Relaxed point defects in PtSiSb (Pbca)

Each is one defect in a periodic cell, named by the atoms that it adds and removes. Nearby atoms may have rearranged, and its site needn't be the most stable one. Unless it was free, the lattice is the bulk crystal's, which may come from another functional.

Si in place of one Sb atom (Pt64Sb63Si65, charge -1), relaxed in r2SCAN:
192
Lattice="-12.7151 0 11.5517 -12.7151 0 -11.5517 0 -12.7507 11.5517" pbc="T T T"
Pt -12.751 -2.329 -7.035
Si -14.934 -1.45 -6.641
Si -11.797 -1.654 -4.963
Si -10.461 -4.868 -4.929
Si -18.146 -1.688 -4.923
Pt -12.639 -3.922 -4.557
Pt -15.962 -0.75 -4.547
Pt -9.613 -0.756 -4.549
Sb -13.454 -6.399 -3.782
Sb -15.149 -3.22 -3.784
Sb -8.799 -3.222 -3.778
Sb -19.812 -0.035 -3.775
Sb -13.455 -0.031 -3.779
Sb -7.104 -0.036 -3.779
Sb -11.984 -9.609 -1.981
Sb -16.632 -6.414 -2
Sb -10.278 -6.41 -1.998
Sb -18.33 -3.225 -1.999
Sb -11.973 -3.224 -2.006
Sb -5.615 -3.224 -1.996
Sb -22.992 -0.038 -1.988
Sb -16.632 -0.036 -2
Sb -10.276 -0.04 -2.003
Sb -3.912 -0.038 -1.993
Pt -12.788 -7.13 -1.23
Pt -15.819 -3.942 -1.234
Pt -9.462 -3.941 -1.229
Pt -19.143 -0.757 -1.229
Pt -12.785 -0.757 -1.23
Pt -6.427 -0.755 -1.23
Si -13.632 -4.876 -0.856
Si -7.277 -4.879 -0.854
Si -14.97 -1.691 -0.853
Si -14.971 -8.068 -0.85
Si -21.327 -1.692 -0.849
Si -8.613 -1.69 -0.85
Si -10.459 -11.069 0.881
Si -18.151 -7.873 0.854
Si -11.803 -7.874 0.858
Si -16.814 -4.685 0.851
Si -10.459 -4.684 0.854
Si -4.102 -4.68 0.857
Si -24.502 -1.478 0.904
Si -18.152 -1.493 0.859
Si -11.794 -1.495 0.854
Si -5.434 -1.493 0.858
Pt -15.966 -8.81 1.235
Pt -9.615 -8.809 1.233
Pt -18.999 -5.62 1.229
Pt -12.645 -5.617 1.232
Pt -6.287 -5.619 1.232
Pt -22.32 -2.442 1.23
Pt -15.966 -2.433 1.232
Pt -9.608 -2.432 1.236
Pt -3.25 -2.431 1.237
Pt -12.616 -12.022 1.321
Sb -13.458 -9.536 2.007
Sb -15.154 -6.34 2.001
Sb -8.799 -6.342 2
Sb -19.81 -3.15 1.999
Sb -13.455 -3.147 2.001
Sb -7.095 -3.148 2.001
Si -11.968 -12.702 3.771
Sb -16.625 -9.523 3.786
Sb -10.307 -9.548 3.769
Sb -18.335 -6.333 3.779
Sb -11.979 -6.343 3.78
Sb -5.616 -6.338 3.78
Sb -22.996 -3.118 3.773
Sb -16.637 -3.143 3.78
Sb -10.279 -3.147 3.783
Sb -3.902 -3.122 3.791
Pt -15.803 -11.984 4.548
Pt -9.567 -12.025 4.511
Pt -19.146 -8.804 4.544
Pt -12.791 -8.815 4.544
Pt -6.442 -8.814 4.543
Pt -22.185 -5.607 4.542
Pt -15.823 -5.616 4.547
Pt -9.467 -5.621 4.545
Pt -3.101 -5.601 4.544
Pt -19.148 -2.422 4.546
Pt -12.789 -2.428 4.549
Pt -6.428 -2.427 4.547
Si -13.512 -11.167 4.84
Si -7.334 -11.067 4.922
Si -21.331 -7.861 4.92
Si -14.969 -7.874 4.927
Si -8.634 -7.887 4.913
Si -19.999 -4.674 4.923
Si -13.637 -4.683 4.926
Si -7.28 -4.684 4.923
Si -0.914 -4.63 4.903
Si -21.341 -1.481 4.911
Si -14.974 -1.49 4.923
Si -8.615 -1.491 4.923
Si -10.487 -11.271 6.596
Si -4.102 -11.253 6.635
Si -16.81 -11.248 6.622
Si -24.51 -8.061 6.629
Si -18.151 -8.064 6.629
Si -11.799 -8.075 6.623
Si -5.437 -8.07 6.622
Si -16.815 -4.877 6.632
Si -10.457 -4.883 6.632
Si -4.097 -4.875 6.63
Si -18.15 -1.686 6.63
Si -11.795 -1.688 6.636
Pt -18.999 -10.316 7.007
Pt -12.648 -10.327 6.988
Pt -6.29 -10.321 7
Pt -22.325 -7.126 7.005
Pt -15.967 -7.13 7.008
Pt -9.611 -7.139 7.003
Pt -3.25 -7.13 7.003
Pt -19 -3.939 7.009
Pt -12.64 -3.942 7.011
Pt -6.284 -3.942 7.007
Pt -15.963 -0.756 7.01
Pt -9.608 -0.756 7.01
Sb -21.512 -9.599 7.781
Sb -15.148 -9.606 7.765
Sb -8.811 -9.621 7.755
Sb -2.437 -9.601 7.782
Sb -19.814 -6.41 7.775
Sb -13.455 -6.415 7.773
Sb -7.099 -6.417 7.77
Sb -15.152 -3.227 7.778
Sb -8.795 -3.229 7.774
Sb -13.454 -0.034 7.791
Sb -11.977 -9.603 9.54
Sb -18.334 -9.604 9.555
Sb -5.615 -9.606 9.551
Sb -16.634 -6.41 9.555
Sb -10.276 -6.413 9.55
Sb -11.972 -3.219 9.561
Pt -22.186 -10.32 10.33
Pt -15.821 -10.316 10.319
Pt -9.464 -10.319 10.314
Pt -3.101 -10.322 10.332
Pt -19.146 -7.133 10.323
Pt -12.787 -7.133 10.319
Pt -6.428 -7.134 10.319
Pt -15.819 -3.94 10.324
Pt -9.462 -3.944 10.319
Pt -12.782 -0.753 10.341
Si -19.998 -11.256 10.702
Si -13.635 -11.255 10.693
Si -7.277 -11.255 10.697
Si -21.333 -8.068 10.702
Si -14.972 -8.068 10.697
Si -8.613 -8.069 10.695
Si -13.633 -4.878 10.698
Si -7.276 -4.882 10.695
Si -14.964 -1.689 10.711
Si -0.914 -11.265 10.75
Si -16.82 -11.059 12.403
Si -10.46 -11.06 12.399
Si -4.086 -11.069 12.419
Si -18.157 -7.873 12.41
Si -11.796 -7.872 12.404
Si -10.46 -4.685 12.403
Pt -19.004 -11.996 12.786
Pt -12.645 -11.993 12.783
Pt -6.282 -11.994 12.785
Pt -15.969 -8.808 12.784
Pt -9.61 -8.81 12.779
Pt -12.643 -5.62 12.781
Sb -7.098 -9.525 13.55
Sb -8.797 -6.339 13.549
Sb -21.527 -12.725 13.557
Sb -15.158 -12.713 13.553
Sb -8.796 -12.71 13.553
Sb -2.411 -12.721 13.577
Sb -19.822 -9.527 13.551
Sb -13.457 -9.524 13.55
Sb -15.154 -6.336 13.55
Sb -13.451 -3.146 13.554
Sb -18.347 -12.698 15.337
Sb -11.978 -12.708 15.332
Sb -5.608 -12.706 15.332
Sb -16.639 -9.518 15.332
Sb -10.277 -9.516 15.33
Sb -11.981 -6.32 15.33
Pt -15.825 -11.987 16.101
Pt -9.467 -11.988 16.101
Pt -12.79 -8.8 16.097
Si -13.639 -11.053 16.482
Si -7.279 -11.058 16.475
Si -14.973 -7.859 16.469
Si -10.457 -11.253 18.189
Pt -12.641 -10.314 18.566
